Relaxed surfaces of Sn2Mn (I4/mcm)

Miller indices refer to the conventional cell with roughly a = 6.7 Å, c = 5.5 Å. A slab's termination, or an adsorbate's site, needn't be the most stable one. Unless it was free, the lattice is the bulk crystal's, which may come from another functional.

A (110) slab (16 Mn and 32 Sn atoms), relaxed in RPBE with the first 24 atoms held:
48
Lattice="9.5791 0 0 0 11.1473 0 0 0 22.3062" pbc="T T F"
Sn 2.395 0 5.848
Sn 7.184 2.787 5.823
Sn 2.395 5.574 5.848
Sn 7.184 8.36 5.823
Mn 4.798 1.394 6.75
Mn 9.571 1.394 6.75
Mn 4.798 4.179 6.75
Mn 9.571 4.179 6.75
Mn 4.798 6.968 6.75
Mn 9.571 6.968 6.75
Mn 4.798 9.753 6.75
Mn 9.571 9.753 6.75
Sn 7.184 0 7.315
Sn 2.395 2.787 7.323
Sn 7.184 5.574 7.315
Sn 2.395 8.36 7.323
Sn 0.842 0 9.127
Sn 3.948 0 9.127
Sn 5.564 2.787 9.127
Sn 8.804 2.787 9.127
Sn 0.842 5.574 9.127
Sn 3.948 5.574 9.127
Sn 5.564 8.36 9.127
Sn 8.804 8.36 9.127
Sn 7.184 0 10.636
Sn 7.184 5.574 10.636
Sn 2.395 2.787 10.756
Sn 2.395 8.36 10.756
Mn 4.813 1.363 11.498
Mn 9.556 1.363 11.498
Mn 4.813 4.21 11.498
Mn 9.556 4.21 11.498
Mn 4.813 6.937 11.498
Mn 9.556 6.937 11.498
Mn 4.813 9.784 11.498
Mn 9.556 9.784 11.498
Sn 7.184 2.787 12.303
Sn 7.184 8.36 12.303
Sn 2.395 0 12.364
Sn 2.395 5.574 12.364
Sn 5.575 0 13.92
Sn 8.794 0 13.92
Sn 0.818 2.787 13.898
Sn 3.972 2.787 13.898
Sn 5.575 5.574 13.92
Sn 8.794 5.574 13.92
Sn 0.818 8.36 13.898
Sn 3.972 8.36 13.898

A (110) slab with H added as an adsorbate (1 H, 16 Mn and 32 Sn atoms, net moment 0.3 μB), relaxed in RPBE with the first 24 atoms held:
49
Lattice="9.5791 0 0 0 11.1473 0 0 0 22.3062" pbc="T T F"
Sn 5.568 0 5.863
Sn 8.801 0 5.863
Sn 0.824 2.787 5.885
Sn 3.965 2.787 5.885
Sn 5.568 5.574 5.863
Sn 8.801 5.574 5.863
Sn 0.824 8.36 5.885
Sn 3.965 8.36 5.885
Sn 2.395 0 7.436
Sn 2.395 5.574 7.436
Sn 7.184 2.787 7.499
Sn 7.184 8.36 7.499
Mn 0 1.37 8.285
Mn 4.79 1.37 8.285
Mn 0 4.204 8.285
Mn 4.79 4.204 8.285
Mn 0 6.943 8.285
Mn 4.79 6.943 8.285
Mn 0 9.778 8.285
Mn 4.79 9.778 8.285
Sn 7.184 0 9.127
Sn 2.395 2.787 9.059
Sn 7.184 5.574 9.127
Sn 2.395 8.36 9.059
Sn 5.56 2.803 10.636
Sn 5.56 8.345 10.636
Sn 0.878 0 10.666
Sn 3.911 0 10.684
Sn 8.838 2.772 10.685
Sn 0.879 5.574 10.673
Sn 3.913 5.574 10.665
Sn 8.838 8.375 10.685
Sn 7.194 0 12.304
Sn 2.403 2.772 12.511
Sn 7.199 5.574 12.481
Sn 2.403 8.375 12.511
Mn 4.853 1.406 13.016
Mn 0.009 4.174 13.046
Mn 4.815 4.176 13.028
Mn 0.009 6.973 13.046
Mn 4.815 6.971 13.028
Mn 4.853 9.741 13.016
Mn 0.015 1.334 13.092
Mn 0.015 9.814 13.092
Sn 7.221 2.756 13.929
Sn 7.221 8.391 13.929
Sn 2.537 0 13.968
Sn 2.414 5.574 13.952
H 9.287 0 14.159

A (110) slab (16 Mn and 32 Sn atoms), relaxed in RPBE with the first 24 atoms held:
48
Lattice="9.5791 0 0 0 11.1473 0 0 0 22.3062" pbc="T T F"
Sn 5.568 0 5.863
Sn 8.801 0 5.863
Sn 0.824 2.787 5.885
Sn 3.965 2.787 5.885
Sn 5.568 5.574 5.863
Sn 8.801 5.574 5.863
Sn 0.824 8.36 5.885
Sn 3.965 8.36 5.885
Sn 2.395 0 7.436
Sn 2.395 5.574 7.436
Sn 7.184 2.787 7.499
Sn 7.184 8.36 7.499
Mn 0 1.37 8.285
Mn 4.79 1.37 8.285
Mn 0 4.204 8.285
Mn 4.79 4.204 8.285
Mn 0 6.943 8.285
Mn 4.79 6.943 8.285
Mn 0 9.778 8.285
Mn 4.79 9.778 8.285
Sn 7.184 0 9.127
Sn 2.395 2.787 9.059
Sn 7.184 5.574 9.127
Sn 2.395 8.36 9.059
Sn 0.865 0 10.67
Sn 3.905 0 10.665
Sn 5.545 2.784 10.657
Sn 8.812 2.789 10.651
Sn 0.872 5.574 10.667
Sn 3.909 5.574 10.661
Sn 5.545 8.363 10.657
Sn 8.812 8.358 10.651
Sn 7.17 0 12.452
Sn 2.38 2.785 12.485
Sn 7.168 5.574 12.458
Sn 2.38 8.363 12.485
Mn 4.782 1.392 13.039
Mn 9.558 1.393 13.039
Mn 4.781 4.181 13.034
Mn 9.554 4.182 13.034
Mn 4.781 6.966 13.034
Mn 9.554 6.966 13.034
Mn 4.782 9.755 13.039
Mn 9.558 9.754 13.039
Sn 7.17 2.785 13.95
Sn 2.38 5.574 13.946
Sn 7.17 8.362 13.95
Sn 2.381 0 13.955
